Relaxed point defects in Ag3Hg2In3Te8 (P-4)

Each is one defect in a periodic cell, named by the atoms that it adds and removes. Nearby atoms may have rearranged, and its site needn't be the most stable one. Unless it was free, the lattice is the bulk crystal's, which may come from another functional.

One interstitial Br atom (Ag12BrHg8In12Te32, charge -1), relaxed in r2SCAN+rVV10:
65
Lattice="-12.9762 0 0 0 -12.9762 0 -6.4881 -6.4881 12.8303" pbc="T T T"
In -9.714 -9.803 0.037
In -9.77 -3.371 0.009
In -3.227 -3.261 0.001
Te -11.593 -11.365 1.58
Br -8.046 -11.367 1.577
Te -4.707 -11.362 1.566
Te -1.569 -8.041 1.592
Te -8.123 -7.919 1.584
Te -11.49 -4.9 1.597
Te -4.877 -4.88 1.588
Te -8.144 -1.81 1.589
Te -1.564 -1.663 1.595
In -9.753 -12.926 3.136
In -3.159 -12.979 3.192
Ag -13.018 -9.672 3.191
Ag -6.48 -9.671 3.21
In -3.242 -6.477 3.203
In -9.766 -6.403 3.204
Ag -6.459 -3.273 3.174
Ag -12.975 -3.239 3.211
Te -4.903 -14.563 4.744
Te -11.38 -14.601 4.77
Te -14.549 -11.321 4.791
Te -11.349 -8.124 4.776
Te -4.883 -8.111 4.785
Te -14.576 -4.849 4.784
Te -8.079 -4.827 4.788
Te -8.135 -11.339 4.965
Hg -9.724 -16.179 6.401
Hg -3.267 -16.179 6.375
Hg -12.939 -12.949 6.411
Hg -3.26 -9.752 6.414
Hg -12.956 -6.49 6.398
Hg -6.507 -6.478 6.417
Hg -6.495 -12.977 6.481
Hg -9.753 -9.702 6.522
Te -14.613 -14.537 8.02
Te -14.602 -8.101 8.034
Te -11.293 -4.899 8.038
Te -4.836 -4.889 8.036
Te -8.124 -14.588 8.111
Te -11.347 -11.389 8.138
Te -4.821 -11.394 8.113
Te -8.105 -8.048 8.126
In -12.948 -16.192 9.528
In -6.456 -16.235 9.62
In -13.005 -9.729 9.645
In -6.464 -9.724 9.644
Ag -16.267 -6.557 9.59
Ag -16.221 -13.027 9.67
Ag -9.745 -13.007 9.695
Ag -9.773 -6.499 9.683
Te -14.611 -17.842 10.987
Te -8.087 -17.881 11.19
Te -17.84 -14.604 11.241
Te -14.589 -11.42 11.213
Te -8.096 -11.382 11.222
Te -11.366 -14.609 11.256
Te -17.825 -8.112 11.264
Te -11.364 -8.112 11.254
Ag -13.007 -6.509 12.714
In -9.63 -16.206 12.815
Ag -6.488 -12.995 12.752
Ag -12.941 -12.94 12.796
Ag -6.546 -6.536 12.771

One interstitial Br atom (Ag12BrHg8In12Te32, charge +1), loosely relaxed in r2SCAN+rVV10:
65
Lattice="-12.9762 0 0 0 -12.9762 0 -6.4881 -6.4881 12.8303" pbc="T T T"
In -3.22 -9.79 0.001
Ag -0.023 -0.02 0.007
Ag -6.71 -12.817 0.085
Ag -6.551 -6.432 0.053
In -3.302 -3.104 0.087
Te -11.462 -4.869 1.345
Te -11.428 -11.333 1.562
Te -4.973 -11.299 1.575
Te -8.107 -8.098 1.611
Te -1.619 -8.091 1.571
Te -4.895 -4.86 1.589
Te -8.149 -1.621 1.588
Te -1.574 -1.598 1.659
In -9.814 -6.379 3.027
In -9.807 -12.952 3.148
In -3.404 -13.001 3.101
Ag -12.962 -3.364 3.082
Ag -6.508 -3.229 3.111
Ag -13.026 -9.744 3.155
Ag -6.492 -9.671 3.207
In -3.26 -6.484 3.194
Te -14.736 -11.367 4.632
Te -11.431 -7.994 4.62
Te -11.33 -14.751 4.666
Te -8.038 -11.421 4.709
Te -8.123 -4.845 4.664
Te -4.941 -14.636 4.762
Te -4.876 -8.113 4.805
Te -14.562 -4.864 4.759
Hg -13.381 -13.439 5.939
Hg -9.322 -9.283 5.9
Hg -3.232 -16.196 6.381
Hg -16.167 -9.703 6.442
Hg -13.016 -6.497 6.447
Hg -6.45 -6.349 6.355
Hg -9.718 -3.319 6.415
Hg -6.441 -12.951 6.456
Br -11.978 -10.973 6.636
Te -8.017 -14.696 8.017
Te -8.117 -7.924 8.015
Te -14.647 -14.552 8.11
Te -4.844 -11.339 8.09
Te -14.44 -8.226 8.135
Te -11.338 -4.912 8.082
Te -4.74 -4.937 8.052
Te -10.403 -11.075 8.844
In -12.998 -16.265 9.622
In -6.39 -16.299 9.626
In -6.524 -9.658 9.556
Ag -16.15 -6.636 9.586
Ag -9.735 -13.562 9.738
Ag -16.234 -12.919 9.691
Ag -9.77 -6.491 9.712
In -12.716 -9.712 9.841
Te -8.302 -11.244 11.14
Te -14.711 -17.851 11.183
Te -8.067 -17.887 11.227
Te -17.88 -14.534 11.217
Te -14.533 -11.356 11.214
Te -17.899 -8.044 11.189
Te -11.504 -14.683 11.387
Te -11.408 -7.844 11.458
Ag -6.692 -12.989 12.658
In -16.224 -9.69 12.722
In -16.25 -16.175 12.824

One interstitial Br atom (Ag12BrHg8In12Te32, atomic moments summing to 0.7 μB), relaxed in r2SCAN+rVV10:
65
Lattice="-12.9762 0 0 0 -12.9762 0 -6.4881 -6.4881 12.8303" pbc="T T T"
In -9.738 -9.771 0.001
In -3.244 -3.237 0.017
Te -11.522 -11.371 1.574
Te -4.596 -11.384 1.565
Br -7.874 -11.33 1.568
Te -1.531 -8.03 1.597
Te -8.151 -7.924 1.577
Te -11.469 -4.888 1.596
Te -4.887 -4.883 1.584
Te -8.151 -1.78 1.613
Te -1.532 -1.682 1.598
In -3.081 -12.995 3.227
In -9.752 -12.928 3.181
Ag -12.983 -9.691 3.169
Ag -6.499 -9.711 3.174
In -3.257 -6.503 3.181
In -9.783 -6.403 3.23
Ag -12.981 -3.277 3.237
Ag -6.431 -3.251 3.174
Te -4.879 -14.549 4.739
Te -11.393 -14.602 4.778
Te -14.501 -11.312 4.814
Te -11.363 -8.122 4.783
Te -4.927 -8.143 4.752
Te -14.609 -4.879 4.782
Te -8.083 -4.8 4.766
Te -8.156 -11.335 4.974
Hg -9.733 -16.177 6.41
Hg -3.263 -16.177 6.372
Hg -3.275 -9.769 6.386
Hg -12.971 -6.487 6.402
Hg -6.555 -6.483 6.395
Hg -6.473 -12.983 6.475
Hg -12.923 -12.947 6.454
Hg -9.786 -9.686 6.537
Te -14.607 -14.557 8.033
Te -14.624 -8.109 8.019
Te -11.306 -4.905 8.038
Te -4.85 -4.902 7.993
Te -8.127 -14.577 8.096
Te -4.822 -11.392 8.108
Te -8.124 -8.043 8.13
Te -11.34 -11.382 8.175
Ag -16.316 -6.587 9.55
In -12.949 -16.211 9.555
In -6.454 -16.238 9.588
In -6.481 -9.733 9.634
Ag -16.211 -13.026 9.662
Ag -9.746 -13.03 9.711
In -13.028 -9.72 9.652
Ag -9.776 -6.479 9.693
Te -14.679 -17.866 10.981
Te -8.055 -17.884 11.183
Te -17.868 -14.583 11.22
Te -14.596 -11.417 11.23
Te -8.129 -11.362 11.225
Te -11.362 -14.633 11.273
Te -17.851 -8.109 11.256
Te -11.396 -8.066 11.271
Ag -6.488 -12.95 12.746
Ag -13.08 -6.52 12.741
In -9.567 -16.188 12.805
Ag -12.937 -12.957 12.792
In -16.27 -9.832 12.82
Ag -6.534 -6.526 12.792
